Relaxed structures: Fd-3m ZrW2(110) on Cmcm TiSi2(021)

2 cells of ZrW2(110) on 3 of TiSi2(021), with [1-12] along [31-2]; the film is strained by +0.4% and −1.8% in the plane and +0.5% along its normal. The learned potential PET-MAD placed the film on the substrate, for up to three pairs of terminations. DFT then relaxed up to 6 Å on each side of the interface, with the rest of the substrate held and the rest of the film rigid, and the same atoms of each slab alone.

The interface (48 Si, 24 Ti, 40 W and 20 Zr atoms), relaxed in r2SCAN+rVV10:
132
Lattice="5.2836 7.6333 0 -5.2836 7.6333 0 0 0 38.4" pbc="T T F"
Si -0.002 2.652 6.911
Si -1.763 10.286 6.911
Si 1.759 10.286 6.911
Si -3.523 6.154 7.269
Si 0 6.154 7.269
Si 3.522 6.154 7.269
Ti -3.524 8.674 7.962
Ti -0.001 8.674 7.962
Ti 3.521 8.674 7.962
Ti -1.762 4.281 8.187
Ti 1.76 4.281 8.187
Ti -0.001 11.914 8.187
Si -1.76 6.868 8.787
Si 1.762 6.868 8.787
Si 0.001 14.501 8.787
Si -0.001 2.443 9.218
Si -1.762 10.077 9.218
Si 1.76 10.077 9.218
Si -0.002 4.677 10.014
Si -1.763 12.31 10.014
Si 1.759 12.31 10.014
Si -3.52 7.742 10.415
Si 0.002 7.742 10.415
Si 3.524 7.742 10.415
Ti -1.762 2.666 11.086
Ti 1.76 2.666 11.086
Ti -0.001 10.3 11.086
Ti -1.762 5.973 11.352
Ti 1.761 5.973 11.352
Ti 0 13.607 11.352
Si 0 0.902 11.972
Si -1.761 8.536 11.972
Si 1.761 8.536 11.972
Si 0 4.025 12.338
Si -1.761 11.659 12.338
Si 1.761 11.659 12.338
Si -3.522 6.251 13.178
Si 0 6.251 13.178
Si 3.522 6.251 13.178
Si -3.524 9.351 13.576
Si 0 9.367 13.562
Si 3.524 9.351 13.575
Ti -1.744 4.273 14.214
Ti 1.745 4.272 14.214
Ti 0 11.992 14.169
Ti 0.001 15.239 14.44
Ti -1.734 7.592 14.495
Ti 1.735 7.592 14.495
Si -1.728 10.21 15.117
Si 1.729 10.21 15.116
Si 0 2.486 15.241
Si 0 5.566 15.497
Si -3.455 5.656 15.471
Si 3.456 5.655 15.471
Si -3.488 7.866 16.376
Si 3.491 7.865 16.374
Si 0 7.614 16.542
Si 0.001 11.166 16.663
Si -1.793 3.303 16.766
Si 1.794 3.304 16.766
Ti 0.001 13.759 17.033
Ti -1.777 5.867 17.365
Ti 1.778 5.867 17.365
Ti -1.648 9.192 17.437
Ti 1.651 9.189 17.434
Ti 0.001 1.489 17.863
Si -0.001 4.171 18.399
Si -1.317 12.48 18.678
Si 1.32 12.483 18.68
Si -2.965 7.67 18.894
Si 2.968 7.67 18.893
Si 0.006 10.075 19.048
W 0.001 7.118 19.158
W -2.906 10.741 19.286
W 2.903 10.738 19.286
W 0.001 14.374 19.689
W -1.353 8.791 20.789
W 1.358 8.789 20.79
Zr -2.588 5.891 20.923
Zr 2.593 5.891 20.923
W -3.988 8.813 20.918
W 3.992 8.813 20.919
Zr 0.003 3.96 20.993
Zr 0.002 11.708 21.066
W 0.002 6.893 22.176
W -2.644 10.701 22.217
W 2.649 10.7 22.217
W 0.002 14.512 22.293
Zr 0.002 2.115 23.607
W -1.309 4.979 23.577
W 1.314 4.979 23.577
Zr -2.619 7.836 23.562
Zr 2.624 7.835 23.562
Zr 0.002 9.732 23.554
W -1.333 12.601 23.607
W 1.338 12.601 23.607
W 0.003 6.882 24.947
W -2.639 10.698 24.947
W 2.644 10.698 24.947
W 0.003 14.515 24.947
Zr 0.002 4.018 26.298
Zr -2.639 5.929 26.298
Zr 2.644 5.929 26.298
W -3.961 8.79 26.299
W -1.318 8.79 26.298
W 1.323 8.79 26.299
W 3.966 8.79 26.298
Zr 0.002 11.651 26.298
W 0.004 6.879 27.633
W -2.637 10.7 27.633
W 2.646 10.7 27.633
W 0.004 14.512 27.633
Zr 0.003 2.09 29.008
W -1.317 4.972 29.02
W 1.326 4.973 29.02
Zr -2.637 7.853 29.006
Zr 2.646 7.853 29.006
Zr 0.003 9.723 29.008
W -1.317 12.605 29.02
W 1.326 12.606 29.02
W 0.01 6.875 30.406
W -2.635 10.701 30.41
W 2.649 10.701 30.41
W 0.01 14.509 30.406
Zr 0.004 3.972 31.526
Zr -2.635 5.975 31.523
Zr 2.649 5.975 31.523
Zr 0.004 11.605 31.526
W -3.958 8.791 31.573
W -1.31 8.792 31.574
W 1.326 8.791 31.573
W 3.974 8.792 31.574

The strained slab of Fd-3m ZrW2(110) alone (40 W and 20 Zr atoms), relaxed in r2SCAN+rVV10:
60
Lattice="5.2836 7.6333 0 -5.2836 7.6333 0 0 0 25.6" pbc="T T F"
W 0.007 6.8 6.873
W -2.636 10.798 6.873
W 2.648 10.798 6.873
W 0.006 14.434 6.872
W -3.957 8.8 7.956
W -1.315 8.799 7.957
W 1.327 8.799 7.956
W 3.969 8.8 7.957
Zr 0.006 4.039 8.058
Zr -2.636 5.927 8.058
Zr 2.648 5.927 8.058
Zr 0.006 11.672 8.058
W 0.006 6.898 9.36
W -2.636 10.701 9.36
W 2.648 10.701 9.36
W 0.006 14.532 9.36
Zr 0.006 2.119 10.702
W -1.315 4.983 10.736
W 1.327 4.983 10.736
Zr -2.636 7.847 10.702
Zr 2.648 7.847 10.702
Zr 0.006 9.753 10.702
W -1.315 12.616 10.736
W 1.327 12.616 10.736
W 0.006 6.891 12.076
W -2.636 10.708 12.076
W 2.648 10.708 12.076
W 0.006 14.525 12.076
Zr 0.006 4.028 13.427
Zr -2.636 5.939 13.427
Zr 2.648 5.939 13.427
W -3.957 8.8 13.427
W -1.314 8.8 13.427
W 1.326 8.8 13.427
W 3.969 8.8 13.427
Zr 0.006 11.661 13.427
W 0.007 6.889 14.762
W -2.634 10.71 14.762
W 2.65 10.71 14.762
W 0.007 14.522 14.762
Zr 0.007 2.099 16.137
W -1.313 4.982 16.148
W 1.33 4.982 16.149
Zr -2.634 7.862 16.135
Zr 2.65 7.862 16.135
Zr 0.007 9.733 16.137
W -1.313 12.615 16.148
W 1.33 12.616 16.149
W 0.013 6.885 17.535
W -2.631 10.711 17.539
W 2.652 10.711 17.539
W 0.013 14.518 17.535
Zr 0.008 3.982 18.654
Zr -2.632 5.985 18.652
Zr 2.652 5.985 18.652
W -3.954 8.801 18.702
W -1.306 8.802 18.703
W 1.329 8.801 18.702
W 3.977 8.802 18.703
Zr 0.008 11.615 18.654

The interface (48 Si, 24 Ti, 40 W and 20 Zr atoms), relaxed in r2SCAN+rVV10:
132
Lattice="5.2836 7.6333 0 -5.2836 7.6333 0 0 0 38.4" pbc="T T F"
Si -0.002 2.652 6.52
Si -1.763 10.286 6.52
Si 1.759 10.286 6.52
Si -3.523 6.154 6.878
Si 0 6.154 6.878
Si 3.522 6.154 6.878
Ti -3.524 8.674 7.571
Ti -0.001 8.674 7.571
Ti 3.521 8.674 7.571
Ti -1.762 4.281 7.796
Ti 1.76 4.281 7.796
Ti -0.001 11.914 7.796
Si -1.76 6.868 8.397
Si 1.762 6.868 8.397
Si 0.001 14.501 8.397
Si -0.001 2.443 8.827
Si -1.762 10.077 8.827
Si 1.76 10.077 8.827
Si -0.002 4.677 9.623
Si -1.763 12.31 9.623
Si 1.759 12.31 9.623
Si -3.52 7.742 10.025
Si 0.002 7.742 10.025
Si 3.524 7.742 10.025
Ti -1.762 2.666 10.695
Ti 1.76 2.666 10.695
Ti -0.001 10.3 10.695
Ti -1.762 5.973 10.961
Ti 1.761 5.973 10.961
Ti 0 13.607 10.961
Si 0 0.902 11.581
Si -1.761 8.536 11.581
Si 1.761 8.536 11.581
Si 0 4.025 11.947
Si -1.761 11.659 11.947
Si 1.761 11.659 11.947
Si -3.522 6.251 12.787
Si 0 6.251 12.787
Si 3.522 6.251 12.787
Si -3.501 9.358 13.148
Si -0.01 9.354 13.156
Si 3.52 9.357 13.156
Ti -1.757 4.357 13.748
Ti 1.762 4.323 13.829
Ti -0.006 11.956 13.824
Ti -1.728 7.618 14.078
Ti 1.779 7.596 14.116
Ti 5.246 7.591 14.09
Si 0.057 2.54 14.681
Si 1.711 10.156 14.69
Si -1.761 10.186 14.783
Si -3.542 5.675 15.102
Si 0.027 5.731 15.122
Si 3.503 5.611 15.185
Si -3.529 7.985 15.823
Si -1.749 3.284 16.045
Si 3.521 7.706 16.137
Si 0.055 7.86 16.135
Si 1.747 3.412 16.315
Si 0.025 10.974 16.289
Ti -1.79 6.16 16.84
Ti 0.057 13.544 17.039
Ti 1.697 5.984 17.149
Ti -0.074 1.604 17.15
Ti -1.774 9.298 17.218
Ti 1.888 9.282 17.171
Si -0.445 4.342 17.679
Si 2.238 11.898 17.698
Si -3.627 7.504 18.07
Si -1.806 11.906 18.128
W 1.252 3.31 18.83
Si 3.425 7.662 18.787
W 0.436 10.971 18.791
Si -1.544 7.609 19.105
W -0.449 5.494 19.94
W -3.128 5.579 19.859
Zr -1.799 2.675 19.993
W 2.183 5.508 20.073
Zr 0.901 8.31 20.098
W -0.497 13.125 20.085
Zr -4.49 8.382 20.302
Zr -1.781 10.201 20.347
W 3.484 7.413 21.416
W 0.866 11.236 21.417
W 0.843 3.599 21.456
W -1.793 7.366 21.548
Zr -1.8 4.554 22.728
W -0.486 1.699 22.801
Zr -4.436 6.452 22.789
Zr 0.853 6.456 22.768
W -0.445 9.304 22.836
W 2.178 9.328 22.766
Zr -1.782 12.2 22.809
W -3.114 9.321 22.867
W 0.864 11.238 24.144
W 0.841 3.61 24.162
W -1.785 7.404 24.195
W 3.49 7.419 24.165
Zr -1.789 2.642 25.518
W -3.11 5.503 25.518
W -0.469 5.503 25.519
W 2.174 5.503 25.518
Zr -4.431 8.364 25.518
Zr 0.852 8.364 25.518
Zr -1.789 10.275 25.518
W -0.469 13.136 25.519
W 0.854 3.591 26.853
W -1.789 7.406 26.86
W 3.495 7.406 26.86
W 0.854 11.225 26.853
W -0.477 1.664 28.221
Zr -1.787 4.577 28.224
Zr -4.43 6.47 28.246
Zr 0.853 6.47 28.246
W -3.097 9.297 28.22
W -0.477 9.297 28.221
W 2.186 9.297 28.22
Zr -1.787 12.211 28.224
W 0.856 3.593 29.509
W 0.856 11.226 29.509
W -1.782 7.409 29.662
W 3.501 7.409 29.662
Zr -1.784 2.728 30.795
Zr -4.428 8.441 30.814
Zr 0.856 8.441 30.814
Zr -1.784 10.361 30.795
W -3.091 5.532 30.898
W -0.48 5.536 30.905
W 2.193 5.532 30.898
W -0.48 13.169 30.905
W 0.852 3.599 31.975
W 0.852 11.232 31.975

The strained slab of Fd-3m ZrW2(110) alone (40 W and 20 Zr atoms), relaxed in r2SCAN+rVV10:
60
Lattice="5.2836 7.6333 0 -5.2836 7.6333 0 0 0 25.92" pbc="T T F"
W 0.858 3.616 6.434
W 0.858 11.249 6.434
W -0.468 5.542 7.547
W -0.468 13.176 7.547
Zr -1.784 2.748 7.626
W -3.099 5.542 7.552
W 2.184 5.542 7.551
Zr -4.425 8.427 7.577
Zr 0.858 8.427 7.577
Zr -1.784 10.382 7.626
W -1.782 7.394 8.824
W 3.501 7.394 8.824
W 0.857 3.616 8.947
W 0.857 11.25 8.947
W -0.464 1.681 10.243
Zr -1.783 4.578 10.247
Zr -4.425 6.468 10.216
Zr 0.858 6.468 10.216
W -3.103 9.314 10.243
W -0.464 9.314 10.243
W 2.18 9.314 10.243
Zr -1.783 12.211 10.247
W 0.858 3.604 11.61
W -1.783 7.417 11.606
W 3.5 7.417 11.607
W 0.858 11.238 11.61
Zr -1.783 2.64 12.96
W -3.104 5.502 12.959
W -0.463 5.501 12.96
W 2.18 5.501 12.959
Zr -4.425 8.363 12.959
Zr 0.859 8.363 12.959
Zr -1.783 10.273 12.96
W -0.463 13.135 12.96
W 0.86 3.59 14.294
W -1.783 7.404 14.302
W 3.501 7.404 14.302
W 0.86 11.223 14.294
W -0.47 1.662 15.662
Zr -1.781 4.576 15.666
Zr -4.424 6.468 15.687
Zr 0.86 6.468 15.687
W -3.091 9.295 15.661
W -0.47 9.295 15.662
W 2.192 9.295 15.661
Zr -1.781 12.209 15.666
W 0.862 3.591 16.951
W 0.862 11.225 16.951
W -1.776 7.407 17.104
W 3.508 7.407 17.104
Zr -1.778 2.726 18.236
Zr -1.778 10.359 18.236
W -3.084 5.531 18.339
W -0.474 5.534 18.346
W 2.199 5.531 18.339
Zr -4.422 8.44 18.256
Zr 0.862 8.44 18.256
W -0.474 13.168 18.346
W 0.858 3.597 19.416
W 0.858 11.23 19.416

The interface (48 Si, 24 Ti, 40 W and 20 Zr atoms), relaxed in r2SCAN+rVV10:
132
Lattice="5.2836 7.6333 0 -5.2836 7.6333 0 0 0 38.4" pbc="T T F"
Si -0.002 2.652 6.597
Si -1.763 10.286 6.597
Si 1.759 10.286 6.597
Si -3.523 6.154 6.955
Si 0 6.154 6.955
Si 3.522 6.154 6.955
Ti -3.524 8.674 7.649
Ti -0.001 8.674 7.649
Ti 3.521 8.674 7.649
Ti -1.762 4.281 7.873
Ti 1.76 4.281 7.873
Ti -0.001 11.914 7.873
Si -1.76 6.868 8.474
Si 1.762 6.868 8.474
Si 0.001 14.501 8.474
Si -0.001 2.443 8.904
Si -1.762 10.077 8.904
Si 1.76 10.077 8.904
Si -0.002 4.677 9.7
Si -1.763 12.31 9.7
Si 1.759 12.31 9.7
Si -3.52 7.742 10.102
Si 0.002 7.742 10.102
Si 3.524 7.742 10.102
Ti -1.762 2.666 10.773
Ti 1.76 2.666 10.773
Ti -0.001 10.3 10.773
Ti -1.762 5.973 11.038
Ti 1.761 5.973 11.038
Ti 0 13.607 11.038
Si 0 0.902 11.658
Si -1.761 8.536 11.658
Si 1.761 8.536 11.658
Si 0 4.025 12.024
Si -1.761 11.659 12.024
Si 1.761 11.659 12.024
Si -3.522 6.251 12.864
Si 0 6.251 12.864
Si 3.522 6.251 12.864
Si -3.515 9.362 13.244
Si 3.529 9.374 13.241
Si -0.014 9.373 13.259
Ti 1.747 4.338 13.848
Ti -1.747 4.338 13.86
Ti 0.004 11.977 13.854
Ti -5.256 7.594 14.142
Ti -1.751 7.61 14.202
Ti 1.719 7.598 14.167
Si 0.03 2.583 14.822
Si -1.791 10.22 14.827
Si 1.766 10.222 14.787
Si 3.507 5.595 15.204
Si -3.482 5.657 15.191
Si -0.009 5.665 15.238
Si 3.529 7.913 15.851
Si -3.535 7.779 16.151
Si 0.008 7.78 16.276
Si -1.705 3.446 16.363
Si 1.743 3.388 16.429
Si -0.035 11.007 16.361
Ti 0.012 13.561 16.986
Ti 1.762 5.904 17.062
Ti 1.846 9.287 17.149
Ti -0.036 1.576 17.178
Ti -1.738 6.015 17.173
Ti -1.825 9.28 17.168
Si 1.758 11.846 17.951
Si 3.616 7.377 18.069
Si -0.861 3.638 18.743
Si -3.499 7.786 18.702
Si -0.974 11.238 18.739
Si 1.47 7.689 18.99
Zr 1.71 2.869 19.713
W 3.037 5.679 19.846
W -2.272 5.601 19.872
W 0.357 5.64 19.889
W 0.383 13.23 19.852
Zr -1.006 8.472 19.981
Zr 4.393 8.611 20.145
Zr 1.681 10.356 20.161
W -0.944 3.732 21.319
W -3.595 7.523 21.274
W -0.952 11.36 21.29
W 1.689 7.507 21.422
W 0.393 1.839 22.649
Zr 1.7 4.679 22.593
Zr -0.974 6.575 22.628
Zr 4.352 6.584 22.644
W -2.284 9.461 22.612
W 0.342 9.439 22.68
W 3.017 9.456 22.707
Zr 1.683 12.315 22.651
W -0.948 3.73 24.024
W -3.591 7.543 24.003
W 1.686 7.536 24.05
W -0.958 11.36 24.007
Zr 1.688 2.77 25.368
W -2.274 5.632 25.368
W 0.367 5.632 25.369
W 3.01 5.631 25.368
Zr -0.953 8.493 25.368
Zr 4.33 8.493 25.368
Zr 1.688 10.404 25.368
W 0.367 13.265 25.369
W -0.954 3.723 26.719
W -3.595 7.54 26.719
W 1.688 7.54 26.719
W -0.954 11.356 26.719
W 0.37 1.814 28.063
Zr 1.688 4.675 28.099
Zr -0.953 6.585 28.098
Zr 4.33 6.585 28.098
W -2.273 9.447 28.063
W 0.37 9.447 28.063
W 3.011 9.447 28.063
Zr 1.688 12.308 28.099
W -0.95 3.715 29.423
W -3.592 7.546 29.423
W 1.692 7.546 29.423
W -0.95 11.349 29.423
Zr 1.694 2.777 30.716
Zr -0.948 8.48 30.717
Zr 4.335 8.48 30.717
Zr 1.694 10.41 30.716
W -2.272 5.628 30.841
W 0.37 5.626 30.844
W 3.012 5.628 30.841
W 0.37 13.259 30.844
W -0.947 3.596 31.897
W -3.588 7.666 31.893
W 1.695 7.666 31.893
W -0.947 11.229 31.897

The strained slab of Fd-3m ZrW2(110) alone (40 W and 20 Zr atoms), relaxed in r2SCAN+rVV10:
60
Lattice="5.2836 7.6333 0 -5.2836 7.6333 0 0 0 25.6" pbc="T T F"
Zr 1.688 2.838 6.871
W -2.274 5.604 6.856
W 0.368 5.604 6.856
W 3.01 5.604 6.856
Zr -0.953 8.369 6.87
Zr 4.33 8.369 6.87
Zr 1.688 10.472 6.871
W 0.368 13.238 6.856
W -0.954 3.712 8.107
W -3.595 7.495 8.107
W 1.689 7.495 8.107
W -0.954 11.346 8.107
W 0.367 1.787 9.443
W -2.274 9.42 9.443
W 0.367 9.42 9.443
W 3.009 9.42 9.443
Zr 1.688 4.662 9.467
Zr -0.953 6.546 9.467
Zr 4.33 6.546 9.467
Zr 1.688 12.295 9.467
W -0.953 3.689 10.832
W -3.595 7.518 10.832
W 1.688 7.518 10.832
W -0.953 11.322 10.832
Zr 1.688 2.742 12.173
W -2.274 5.604 12.173
W 0.367 5.604 12.173
W 3.01 5.604 12.173
Zr -0.954 8.465 12.173
Zr 4.33 8.465 12.173
Zr 1.688 10.376 12.173
W 0.367 13.237 12.173
W -0.954 3.695 13.524
W -3.595 7.512 13.524
W 1.688 7.512 13.524
W -0.954 11.328 13.524
W 0.37 1.786 14.868
Zr 1.688 4.647 14.904
Zr -0.953 6.557 14.903
Zr 4.33 6.557 14.903
W -2.273 9.419 14.868
W 0.37 9.419 14.868
W 3.011 9.419 14.868
Zr 1.688 12.28 14.904
W -0.95 3.687 16.228
W -3.592 7.518 16.228
W 1.691 7.518 16.228
W -0.95 11.321 16.228
Zr 1.694 2.749 17.521
Zr -0.948 8.452 17.522
Zr 4.335 8.452 17.522
Zr 1.694 10.382 17.521
W -2.272 5.6 17.646
W 0.37 5.598 17.648
W 3.012 5.6 17.646
W 0.37 13.231 17.648
W -0.947 3.568 18.702
W -3.588 7.638 18.698
W 1.695 7.638 18.698
W -0.947 11.201 18.702
